Relaxed surfaces of Bi2IrO6 (P42/mnm)

Miller indices refer to the conventional cell with roughly a = 5.0 Å, c = 10.2 Å. A slab's termination, or an adsorbate's site, needn't be the most stable one. Unless it was free, the lattice is the bulk crystal's, which may come from another functional.

A (110) slab with O added as an adsorbate (16 Bi, 8 Ir and 49 O atoms, net moment 0.6 μB), relaxed in RPBE with the first 38 atoms held:
73
Lattice="10.2404 0 0 0 14.5574 0 0 0 21.9488" pbc="T T F"
O 0 3.633 6.2
O 0 10.911 6.2
O 3.698 7.268 6.633
O 6.543 7.268 6.633
O 3.698 14.547 6.633
O 6.543 14.547 6.633
Bi 1.738 7.271 7.756
Bi 8.502 7.271 7.756
Bi 1.738 14.55 7.756
Bi 8.502 14.55 7.756
Ir 5.12 7.27 7.894
Ir 5.12 14.548 7.894
O 1.562 2.313 8.013
O 8.678 2.313 8.013
Ir 0 3.629 7.978
O 1.558 4.945 8.028
O 8.683 4.945 8.028
O 1.562 9.592 8.013
O 8.678 9.592 8.013
Ir 0 10.908 7.978
O 1.558 12.223 8.028
O 8.683 12.223 8.028
Bi 3.305 3.63 8.082
Bi 6.935 3.63 8.082
Bi 3.305 10.909 8.082
Bi 6.935 10.909 8.082
O 5.12 1.807 8.213
O 5.12 5.456 8.219
O 5.12 9.085 8.213
O 5.12 12.734 8.219
O 3.357 7.271 9.205
O 6.883 7.271 9.205
O 3.357 14.55 9.205
O 6.883 14.55 9.205
O 0 7.277 9.553
O 0 14.556 9.553
O 0 3.617 9.883
O 0 10.895 9.883
O 3.366 3.624 10.23
O 6.875 3.624 10.23
O 3.31 10.9 10.169
O 6.931 10.9 10.169
O 5.12 1.81 11.226
O 5.12 5.434 11.223
O 1.619 1.318 11.376
O 8.622 1.318 11.376
O 1.615 5.935 11.373
O 8.625 5.935 11.373
Bi 3.294 7.275 11.362
Bi 6.946 7.275 11.362
Bi 3.296 14.533 11.361
Bi 6.945 14.533 11.361
Ir 0 0.017 11.455
Ir 5.12 3.623 11.545
Ir 0 7.234 11.456
O 1.525 8.538 11.461
O 8.716 8.538 11.461
O 1.518 13.272 11.451
O 8.723 13.272 11.451
Bi 1.77 10.903 11.592
Bi 8.471 10.903 11.592
Bi 1.755 3.623 11.69
Bi 8.485 3.623 11.69
O 5.12 9.31 12.396
O 5.12 12.52 12.369
O 3.702 3.623 12.812
O 6.538 3.623 12.812
O 0 0.209 13.214
O 0 7.062 13.217
O 3.178 10.927 13.235
Ir 5.12 10.921 13.208
O 7.062 10.927 13.235
O 5.12 10.932 14.959

A (110) slab with O added as an adsorbate (16 Bi, 8 Ir and 49 O atoms, net moment 1.4 μB), relaxed in RPBE with the first 38 atoms held:
73
Lattice="10.2404 0 0 0 14.5574 0 0 0 21.9488" pbc="T T F"
O 0 3.633 6.2
O 0 10.911 6.2
O 3.698 7.268 6.633
O 6.543 7.268 6.633
O 3.698 14.547 6.633
O 6.543 14.547 6.633
Bi 1.738 7.271 7.756
Bi 8.502 7.271 7.756
Bi 1.738 14.55 7.756
Bi 8.502 14.55 7.756
Ir 5.12 7.27 7.894
Ir 5.12 14.548 7.894
O 1.562 2.313 8.013
O 8.678 2.313 8.013
Ir 0 3.629 7.978
O 1.558 4.945 8.028
O 8.683 4.945 8.028
O 1.562 9.592 8.013
O 8.678 9.592 8.013
Ir 0 10.908 7.978
O 1.558 12.223 8.028
O 8.683 12.223 8.028
Bi 3.305 3.63 8.082
Bi 6.935 3.63 8.082
Bi 3.305 10.909 8.082
Bi 6.935 10.909 8.082
O 5.12 1.807 8.213
O 5.12 5.456 8.219
O 5.12 9.085 8.213
O 5.12 12.734 8.219
O 3.357 7.271 9.205
O 6.883 7.271 9.205
O 3.357 14.55 9.205
O 6.883 14.55 9.205
O 0 7.277 9.553
O 0 14.556 9.553
O 0 3.617 9.883
O 0 10.895 9.883
O 3.562 3.624 10.171
O 6.679 3.624 10.171
O 3.354 10.901 10.227
O 6.886 10.901 10.227
O 5.12 9.093 11.204
O 5.12 12.7 11.212
Bi 3.318 0.007 11.366
Bi 6.922 0.007 11.366
O 1.552 1.286 11.401
O 8.689 1.286 11.401
O 5.12 1.695 11.378
O 5.12 5.545 11.385
O 1.543 5.962 11.396
O 8.698 5.962 11.396
Bi 3.317 7.239 11.365
Bi 6.924 7.239 11.365
O 1.548 8.594 11.388
O 8.693 8.594 11.388
O 1.539 13.212 11.38
O 8.702 13.212 11.38
Ir 5.12 3.621 11.533
Ir 0 7.284 11.452
Ir 5.12 10.897 11.541
Ir 0 14.519 11.451
Bi 1.683 3.619 11.671
Bi 8.557 3.619 11.671
Bi 1.734 10.897 11.68
Bi 8.507 10.897 11.68
O 3.726 3.617 12.788
O 6.515 3.617 12.788
O 3.705 10.892 12.802
O 6.536 10.892 12.802
O 0 3.616 12.983
O 0 7.311 13.218
O 0 14.517 13.216

A (110) slab with O added as an adsorbate (16 Bi, 8 Ir and 49 O atoms, net moment 0.5 μB), relaxed in RPBE with the first 38 atoms held:
73
Lattice="10.2404 0 0 0 14.5574 0 0 0 21.9488" pbc="T T F"
O 0 3.633 6.2
O 0 10.911 6.2
O 3.698 7.268 6.633
O 6.543 7.268 6.633
O 3.698 14.547 6.633
O 6.543 14.547 6.633
Bi 1.738 7.271 7.756
Bi 8.502 7.271 7.756
Bi 1.738 14.55 7.756
Bi 8.502 14.55 7.756
Ir 5.12 7.27 7.894
Ir 5.12 14.548 7.894
O 1.562 2.313 8.013
O 8.678 2.313 8.013
Ir 0 3.629 7.978
O 1.558 4.945 8.028
O 8.683 4.945 8.028
O 1.562 9.592 8.013
O 8.678 9.592 8.013
Ir 0 10.908 7.978
O 1.558 12.223 8.028
O 8.683 12.223 8.028
Bi 3.305 3.63 8.082
Bi 6.935 3.63 8.082
Bi 3.305 10.909 8.082
Bi 6.935 10.909 8.082
O 5.12 1.807 8.213
O 5.12 5.456 8.219
O 5.12 9.085 8.213
O 5.12 12.734 8.219
O 3.357 7.271 9.205
O 6.883 7.271 9.205
O 3.357 14.55 9.205
O 6.883 14.55 9.205
O 0 7.277 9.553
O 0 14.556 9.553
O 0 3.617 9.883
O 0 10.895 9.883
O 3.35 3.61 10.231
O 6.877 3.622 10.231
O 3.35 10.923 10.232
O 6.876 10.91 10.231
O 5.114 1.811 11.242
O 5.109 5.442 11.205
O 5.109 9.088 11.206
O 5.114 12.723 11.243
O 8.678 1.306 11.42
O 1.553 5.954 11.414
O 8.676 5.952 11.411
Bi 3.303 7.267 11.355
Bi 6.929 7.267 11.353
O 1.559 8.582 11.42
O 8.671 8.584 11.416
O 8.679 13.231 11.418
Bi 3.286 14.545 11.363
Bi 6.931 14.544 11.386
Ir 10.206 14.55 11.437
O 1.53 1.299 11.53
Ir 5.112 3.629 11.541
Ir 10.238 7.268 11.459
Ir 5.111 10.902 11.542
O 1.529 13.24 11.531
Bi 1.729 3.63 11.684
Bi 8.494 3.639 11.684
Bi 1.729 10.901 11.683
Bi 8.492 10.893 11.684
O 3.69 3.642 12.803
O 6.535 3.652 12.802
O 3.689 10.889 12.803
O 6.534 10.879 12.802
O 10.232 7.275 13.238
O 10.028 14.552 13.368
O 8.855 -0.001 13.941

A (110) slab with CO added as an adsorbate (16 Bi, 1 C, 8 Ir and 49 O atoms, net moment 0.1 μB), relaxed in RPBE with the first 38 atoms held:
74
Lattice="10.2404 0 0 0 14.5574 0 0 0 21.9488" pbc="T T F"
O 0 3.633 6.2
O 0 10.911 6.2
O 3.698 7.268 6.633
O 6.543 7.268 6.633
O 3.698 14.547 6.633
O 6.543 14.547 6.633
Bi 1.738 7.271 7.756
Bi 8.502 7.271 7.756
Bi 1.738 14.55 7.756
Bi 8.502 14.55 7.756
Ir 5.12 7.27 7.894
Ir 5.12 14.548 7.894
O 1.562 2.313 8.013
O 8.678 2.313 8.013
Ir 0 3.629 7.978
O 1.558 4.945 8.028
O 8.683 4.945 8.028
O 1.562 9.592 8.013
O 8.678 9.592 8.013
Ir 0 10.908 7.978
O 1.558 12.223 8.028
O 8.683 12.223 8.028
Bi 3.305 3.63 8.082
Bi 6.935 3.63 8.082
Bi 3.305 10.909 8.082
Bi 6.935 10.909 8.082
O 5.12 1.807 8.213
O 5.12 5.456 8.219
O 5.12 9.085 8.213
O 5.12 12.734 8.219
O 3.357 7.271 9.205
O 6.883 7.271 9.205
O 3.357 14.55 9.205
O 6.883 14.55 9.205
O 0 7.277 9.553
O 0 14.556 9.553
O 0 3.617 9.883
O 0 10.895 9.883
O 3.339 3.617 10.237
O 6.876 3.586 10.227
O 3.433 10.855 10.283
O 6.803 10.89 10.265
O 5.114 1.724 11.129
O 5.104 13.018 11.186
O 5.144 5.353 11.294
Bi 3.302 0.036 11.362
Bi 6.903 0.018 11.365
O 1.497 1.321 11.405
O 8.718 1.314 11.426
O 1.509 5.914 11.399
O 8.63 5.948 11.4
Bi 3.247 7.147 11.367
Bi 6.949 7.242 11.354
O 1.543 8.557 11.408
O 8.659 8.597 11.439
Bi 1.575 10.911 11.435
O 1.563 13.221 11.372
O 8.67 13.229 11.38
Ir 5.098 3.531 11.536
Ir 10.21 7.276 11.455
Ir 10.231 14.549 11.451
Ir 5.166 11.157 11.556
Bi 1.693 3.583 11.676
Bi 8.474 3.588 11.698
Bi 8.463 10.996 11.745
O 4.901 9.223 12.256
O 3.687 3.443 12.788
O 6.533 3.414 12.794
O 6.604 11.322 12.807
O 3.783 10.942 13.072
O 10.206 7.205 13.227
C 4.035 9.618 13.236
O 0.002 14.479 13.23
O 3.526 8.877 14.057

A (110) slab with CO added as an adsorbate (16 Bi, 1 C, 8 Ir and 49 O atoms, net moment 0.9 μB), relaxed in RPBE with the first 38 atoms held:
74
Lattice="10.2404 0 0 0 14.5574 0 0 0 21.9488" pbc="T T F"
O 0 3.633 6.2
O 0 10.911 6.2
O 3.698 7.268 6.633
O 6.543 7.268 6.633
O 3.698 14.547 6.633
O 6.543 14.547 6.633
Bi 1.738 7.271 7.756
Bi 8.502 7.271 7.756
Bi 1.738 14.55 7.756
Bi 8.502 14.55 7.756
Ir 5.12 7.27 7.894
Ir 5.12 14.548 7.894
O 1.562 2.313 8.013
O 8.678 2.313 8.013
Ir 0 3.629 7.978
O 1.558 4.945 8.028
O 8.683 4.945 8.028
O 1.562 9.592 8.013
O 8.678 9.592 8.013
Ir 0 10.908 7.978
O 1.558 12.223 8.028
O 8.683 12.223 8.028
Bi 3.305 3.63 8.082
Bi 6.935 3.63 8.082
Bi 3.305 10.909 8.082
Bi 6.935 10.909 8.082
O 5.12 1.807 8.213
O 5.12 5.456 8.219
O 5.12 9.085 8.213
O 5.12 12.734 8.219
O 3.357 7.271 9.205
O 6.883 7.271 9.205
O 3.357 14.55 9.205
O 6.883 14.55 9.205
O 0 7.277 9.553
O 0 14.556 9.553
O 0 3.617 9.883
O 0 10.895 9.883
O 6.888 3.626 10.227
O 3.425 3.667 10.223
O 3.312 10.858 10.229
O 6.855 10.889 10.242
O 5.061 12.786 11.055
O 5.113 1.705 11.301
Bi 6.868 0.052 11.361
O 1.57 1.297 11.406
O 8.665 1.315 11.389
O 5.23 5.56 11.402
Bi 6.839 7.059 11.361
Ir 0.08 7.194 11.43
Bi 3.355 7.284 11.368
O 5.107 9.172 11.381
O 1.513 13.223 11.409
O 8.658 13.27 11.412
Bi 3.312 14.516 11.364
Ir 10.235 0.001 11.453
Ir 5.168 3.589 11.509
O 1.608 5.915 11.455
O 8.703 5.928 11.486
O 1.565 8.529 11.494
Ir 5.038 11.002 11.531
Bi 1.647 10.933 11.648
Bi 1.798 3.592 11.691
Bi 8.546 3.581 11.689
Bi 8.37 11.127 11.788
O 8.913 8.581 12.042
O 6.602 3.546 12.77
O 3.728 3.619 12.773
O 3.625 11.13 12.773
O 6.438 11.249 12.816
O 10.217 0.032 13.233
C 9.293 8.45 13.401
O 10.156 7.466 13.493
O 8.859 9.216 14.246

A (110) slab (16 Bi, 8 Ir and 48 O atoms), relaxed in RPBE with the first 38 atoms held:
72
Lattice="10.2404 0 0 0 14.5574 0 0 0 21.9488" pbc="T T F"
O 0 3.633 6.2
O 0 10.911 6.2
O 3.698 7.268 6.633
O 6.543 7.268 6.633
O 3.698 14.547 6.633
O 6.543 14.547 6.633
Bi 1.738 7.271 7.756
Bi 8.502 7.271 7.756
Bi 1.738 14.55 7.756
Bi 8.502 14.55 7.756
Ir 5.12 7.27 7.894
Ir 5.12 14.548 7.894
O 1.562 2.313 8.013
O 8.678 2.313 8.013
Ir 0 3.629 7.978
O 1.558 4.945 8.028
O 8.683 4.945 8.028
O 1.562 9.592 8.013
O 8.678 9.592 8.013
Ir 0 10.908 7.978
O 1.558 12.223 8.028
O 8.683 12.223 8.028
Bi 3.305 3.63 8.082
Bi 6.935 3.63 8.082
Bi 3.305 10.909 8.082
Bi 6.935 10.909 8.082
O 5.12 1.807 8.213
O 5.12 5.456 8.219
O 5.12 9.085 8.213
O 5.12 12.734 8.219
O 3.357 7.271 9.205
O 6.883 7.271 9.205
O 3.357 14.55 9.205
O 6.883 14.55 9.205
O 0 7.277 9.553
O 0 14.556 9.553
O 0 3.617 9.883
O 0 10.895 9.883
O 3.357 3.623 10.231
O 6.884 3.621 10.23
O 3.357 10.901 10.231
O 6.884 10.9 10.23
O 5.12 1.809 11.224
O 5.122 5.439 11.215
O 5.12 9.089 11.23
O 5.122 12.72 11.212
O 1.562 1.3 11.427
O 8.681 1.301 11.426
O 1.557 5.949 11.412
O 8.683 5.95 11.412
Bi 3.304 7.263 11.354
Bi 6.938 7.266 11.354
O 1.564 8.582 11.42
O 8.68 8.582 11.42
O 1.558 13.225 11.406
O 8.68 13.226 11.406
Bi 3.304 14.54 11.354
Bi 6.936 14.545 11.353
Ir 5.12 3.625 11.541
Ir 0.001 7.267 11.458
Ir 5.121 10.906 11.54
Ir 0 14.541 11.459
Bi 1.737 3.623 11.68
Bi 8.503 3.625 11.68
Bi 1.737 10.904 11.681
Bi 8.504 10.907 11.68
O 3.698 3.63 12.803
O 6.543 3.627 12.803
O 3.698 10.915 12.802
O 6.543 10.913 12.802
O 0.002 7.268 13.237
O -0.001 14.532 13.238

A (110) slab with Cl added as an adsorbate (16 Bi, 1 Cl, 8 Ir and 48 O atoms, net moment 0.4 μB), relaxed in RPBE with the first 38 atoms held:
73
Lattice="10.2404 0 0 0 14.5574 0 0 0 21.9488" pbc="T T F"
O 0 3.633 6.2
O 0 10.911 6.2
O 3.698 7.268 6.633
O 6.543 7.268 6.633
O 3.698 14.547 6.633
O 6.543 14.547 6.633
Bi 1.738 7.271 7.756
Bi 8.502 7.271 7.756
Bi 1.738 14.55 7.756
Bi 8.502 14.55 7.756
Ir 5.12 7.27 7.894
Ir 5.12 14.548 7.894
O 1.562 2.313 8.013
O 8.678 2.313 8.013
Ir 0 3.629 7.978
O 1.558 4.945 8.028
O 8.683 4.945 8.028
O 1.562 9.592 8.013
O 8.678 9.592 8.013
Ir 0 10.908 7.978
O 1.558 12.223 8.028
O 8.683 12.223 8.028
Bi 3.305 3.63 8.082
Bi 6.935 3.63 8.082
Bi 3.305 10.909 8.082
Bi 6.935 10.909 8.082
O 5.12 1.807 8.213
O 5.12 5.456 8.219
O 5.12 9.085 8.213
O 5.12 12.734 8.219
O 3.357 7.271 9.205
O 6.883 7.271 9.205
O 3.357 14.55 9.205
O 6.883 14.55 9.205
O 0 7.277 9.553
O 0 14.556 9.553
O 0 3.617 9.883
O 0 10.895 9.883
O 3.36 3.624 10.227
O 6.88 3.624 10.227
O 3.417 10.901 10.205
O 6.823 10.901 10.205
O 5.12 1.809 11.215
O 5.12 5.439 11.212
O 5.12 9.081 11.214
O 5.12 12.724 11.211
O 1.573 5.928 11.347
O 8.667 5.928 11.347
O 1.579 1.328 11.355
O 8.661 1.328 11.355
Bi 3.302 7.259 11.356
Bi 6.938 7.259 11.356
Bi 3.302 14.551 11.356
Bi 6.938 14.551 11.356
Ir 0 0.018 11.454
Ir 5.12 3.625 11.535
Ir 0 7.237 11.454
O 1.538 8.551 11.463
O 8.702 8.551 11.463
Ir 5.12 10.904 11.513
O 1.532 13.262 11.454
O 8.708 13.262 11.454
Bi 1.741 3.624 11.682
Bi 8.499 3.624 11.682
Bi 1.741 10.903 11.738
Bi 8.499 10.903 11.738
O 3.703 3.625 12.799
O 6.537 3.625 12.799
O 3.733 10.904 12.812
O 6.507 10.904 12.812
O 0 0.19 13.215
O 0 7.078 13.216
Cl 0 10.899 14.036
